Relaxed surfaces of Tl4Al3Si3O12F (P-43n)

Miller indices refer to the conventional cell with roughly a = 9.3 Å. A slab's termination, or an adsorbate's site, needn't be the most stable one. Unless it was free, the lattice is the bulk crystal's, which may come from another functional.

A (110) slab (12 Al, 4 F, 48 O, 12 Si and 16 Tl atoms), relaxed in r2SCAN:
92
Lattice="9.2578 0 0 0 13.0925 0 0 0 27.4925" pbc="T T F"
Tl 2.612 2.896 6.866
Tl 7.539 4.31 6.891
O 0.266 2.542 7.415
O 5.274 4.019 7.65
O 0.013 0.139 8.683
Si 0.053 1.798 8.809
O 4.604 6.4 8.815
Si 4.698 4.749 8.942
O 3.137 4.239 9.217
Al 4.725 8.016 9.244
Al 0.116 11.628 9.161
Tl 6.11 0.434 9.296
Tl 0.975 6.22 9.29
O 7.954 10.746 9.346
F 8.012 4.729 9.397
O 3.32 8.916 9.442
O 7.884 2.169 9.518
O 6.185 8.81 9.54
O 1.564 10.864 9.553
O 1.308 2.106 9.818
O 5.592 4.445 10.27
Si 7.021 9.918 10.39
Al 2.325 3.345 10.491
Al 7.084 3.473 10.463
Si 2.395 9.784 10.452
O 6.073 11.01 11.112
O 1.425 8.742 11.216
O 6.088 2.094 11.335
O 1.321 4.532 11.317
O 7.905 9.156 11.517
O 3.275 10.607 11.539
Tl 1.69 0.108 11.576
O 3.394 2.552 11.618
Tl 6.201 6.481 11.702
O 4.383 0.141 11.798
O 7.954 4.074 11.914
O 8.995 6.521 11.864
Al 4.687 11.52 12.027
Si 4.711 1.72 12.099
Al 0.017 8.24 12.1
Si 0.031 4.953 12.222
F 0.251 13.012 13.644
O 4.892 2.005 13.693
Tl 7.764 2.109 13.67
Tl 7.846 11.007 13.73
O 5.03 11.26 13.716
Tl 3.217 4.46 13.762
O 0.401 4.714 13.777
F 4.88 6.466 13.849
O 0.263 8.551 13.799
Tl 3.135 8.655 13.822
Si 4.66 11.499 15.271
Al 4.646 1.694 15.392
Si 0.082 8.266 15.393
Al 0.058 4.974 15.466
O 3.325 10.621 15.578
O 4.366 13.068 15.628
O 9.012 6.687 15.695
Tl 1.572 13.027 15.79
Tl 6.319 6.654 15.917
O 8.022 9.098 15.874
O 3.276 2.61 15.975
O 7.904 4.06 15.954
O 1.459 8.641 16.157
O 5.95 11.078 16.176
O 6.054 2.196 16.277
O 1.444 4.463 16.381
Si 7.024 3.237 17.041
Al 6.954 9.891 17.002
Al 2.455 10.019 17.03
Si 2.392 3.372 17.102
O 0.963 10.991 17.223
O 5.937 8.653 17.675
O 6.193 4.317 17.939
O 1.556 2.264 17.953
O 3.255 8.715 17.975
O 7.948 2.37 18.051
O 3.325 4.2 18.146
F 3.383 11.276 18.095
Al 0.096 1.47 18.248
Tl 1.481 6.98 18.197
Tl 5.604 12.766 18.202
Al 4.745 5.081 18.331
O 7.766 10.785 18.275
Si 0.069 11.295 18.55
Si 4.682 8.344 18.683
O 9.232 12.946 18.677
O 4.642 6.686 18.81
O 0.645 10.565 19.842
O 4.895 9.088 20.078
Tl 7.241 9.443 20.626
Tl 2.91 10.856 20.602

A (110) slab (12 Al, 4 F, 48 O, 12 Si and 16 Tl atoms), relaxed in r2SCAN with the first 34 atoms held:
92
Lattice="9.2578 0 0 0 13.0925 0 0 0 25.9179" pbc="T T F"
Al 2.314 3.273 10.535
Al 6.943 3.273 10.535
Si 2.314 9.819 10.535
Si 6.943 9.819 10.535
O 5.951 2.093 11.349
O 1.322 4.453 11.349
O 1.41 8.701 11.287
O 6.039 10.937 11.287
Tl 1.506 0 11.678
O 3.307 2.459 11.715
O 7.936 4.087 11.715
Tl 6.135 6.546 11.678
O 7.848 9.068 11.653
O 3.219 10.571 11.653
O 4.37 0.062 11.877
O 8.999 6.484 11.877
Si 4.629 1.637 12.172
Si 0 4.91 12.172
Al 0 8.183 12.172
Al 4.629 11.456 12.172
O 4.888 1.932 13.746
O 0.259 4.615 13.746
F 0 0 13.808
Tl 7.752 2.13 13.808
Tl 3.123 4.416 13.808
F 4.629 6.546 13.808
Tl 3.123 8.676 13.808
Tl 7.752 10.963 13.808
O 0.259 8.478 13.87
O 4.888 11.161 13.87
Al 4.629 1.637 15.445
Al 0 4.91 15.445
Si 0 8.183 15.445
Si 4.629 11.456 15.445
Tl 2.85 2.229 7.048
Tl 7.44 4.26 7.098
Tl 3.035 10.731 7.102
O 9.079 10.626 7.192
O 5.387 8.971 7.344
Tl 7.392 9.446 7.347
O 0.473 2.223 7.442
O 5.096 4.296 7.431
F 8.442 7.589 7.924
F 3.784 12.822 7.955
Al 4.741 8.225 8.846
Al 9.24 11.404 8.791
Si 0.048 1.668 8.878
Si 4.668 4.87 8.863
O 4.419 6.504 8.934
O 9.069 0.038 8.969
Tl 1.349 6.657 9.078
Tl 5.975 0.084 9.167
O 7.902 2.408 9.362
O 3.285 4.128 9.371
O 3.261 9.069 9.414
O 7.784 10.624 9.443
O 1.379 10.899 9.752
O 5.9 4.549 9.932
O 6.038 8.63 9.944
O 1.249 1.999 9.97
Tl 6.199 6.623 15.711
Tl 1.571 13.013 15.722
O 9.037 6.606 15.778
O 4.404 13.033 15.776
O 7.908 8.956 15.923
O 3.28 10.681 15.923
O 3.208 2.495 16.008
O 7.835 4.053 16.007
O 1.29 8.641 16.322
O 5.919 11 16.322
O 5.995 2.177 16.397
O 1.363 4.366 16.399
Si 2.328 3.28 17.106
Si 6.957 3.265 17.105
Al 2.299 9.847 17.096
Al 6.93 9.794 17.095
O 5.899 8.587 17.823
O 1.271 11.057 17.821
O 1.497 2.18 17.971
O 6.124 4.362 17.971
O 7.875 2.437 18.162
O 3.244 4.109 18.164
Tl 1.374 6.706 18.201
O 3.231 8.882 18.212
O 7.862 10.76 18.208
Tl 6.011 12.931 18.204
Al 0.007 1.515 18.337
Al 4.635 5.031 18.334
O 4.399 6.635 18.781
Si 4.625 8.272 18.772
Si 9.256 11.366 18.777
O 9.028 13.005 18.787

A (111) slab (12 Al, 4 F, 48 O, 12 Si and 16 Tl atoms), relaxed in r2SCAN with the first 38 atoms held:
92
Lattice="13.0925 0 0 6.5463 11.3385 0 0 0 25.2529" pbc="T T F"
O 6.484 0.904 10.882
O 9.068 5.164 10.882
O 4.087 5.271 10.882
Si 4.91 0.945 11.273
Al 8.183 0.945 11.273
Al 3.273 3.779 11.273
Si 9.819 3.779 11.273
Si 4.91 6.614 11.273
Al 8.183 6.614 11.273
O 4.453 2.499 11.364
O 8.701 2.607 11.364
O 6.484 6.232 11.364
Tl 13.093 2.459 11.739
Tl 8.676 10.109 11.739
Tl 17.509 10.109 11.739
Tl 13.093 7.559 12.545
F 0 0 12.609
O 4.615 0.247 12.708
O 10.571 3.873 12.708
O 4.453 7.218 12.708
O 8.478 0.176 12.809
O 2.459 3.909 12.809
O 8.701 7.254 12.809
O 13.154 4.683 13.555
O 10.571 8.943 13.555
O 15.552 9.05 13.555
Al 11.456 4.724 13.945
Si 14.729 4.724 13.945
Si 9.819 7.559 13.945
Al 16.366 7.559 13.945
Al 11.456 10.394 13.945
Si 14.729 10.394 13.945
O 15.186 6.279 14.037
O 10.937 6.386 14.037
O 13.154 10.012 14.037
Tl 4.416 2.55 14.412
Tl 8.676 2.55 14.412
Tl 6.546 6.239 14.412
Tl 0 0 7.007
O 14.67 4.198 7.622
O 9.393 7.874 7.622
O 15.215 10.605 7.622
Tl 10.965 6.231 7.89
Tl 15.306 6.381 7.89
Tl 13.006 10.065 7.89
O 10.484 1.272 8.075
O 2.405 1.623 8.075
F 13.093 7.559 8.127
O 6.749 8.444 8.075
Si 14.647 2.955 8.588
Si 8.328 8.514 8.588
Si 16.302 11.207 8.588
O 13.103 2.293 8.667
O 8.527 10.183 8.667
O 17.648 10.201 8.667
Al 2.924 0.232 8.875
Al 11.43 2.416 8.875
Al 5.286 8.69 8.875
O 9.239 0.128 10.116
O 4.072 0.182 10.098
O 2.038 3.273 10.116
O 10.899 3.435 10.098
Tl 6.546 3.779 10.095
O 4.668 7.721 10.098
O 8.362 7.937 10.116
F 6.546 3.779 13.784
Tl 0 0 15.242
O 11.135 3.776 15.352
O 15.025 3.968 15.364
O 9.016 7.681 15.364
O 17.348 7.755 15.352
O 15.236 11.029 15.364
O 10.795 11.146 15.352
Al 10.036 0.014 16.344
Al 1.541 2.64 16.344
Al 8.062 8.684 16.344
O 13 2.307 16.579
O 17.687 10.105 16.579
O 8.59 10.265 16.579
O 2.679 1.443 16.66
O 10.503 1.599 16.66
Si 11.469 2.957 16.719
O 6.456 8.297 16.66
Si 17.89 8.453 16.719
Si 9.919 11.266 16.719
F 13.093 7.559 17.776
Tl 10.961 6.151 17.934
Tl 15.378 6.417 17.934
Tl 12.939 10.109 17.934
O 11.344 3.864 18
O 17.167 7.892 18
O 10.767 10.921 18
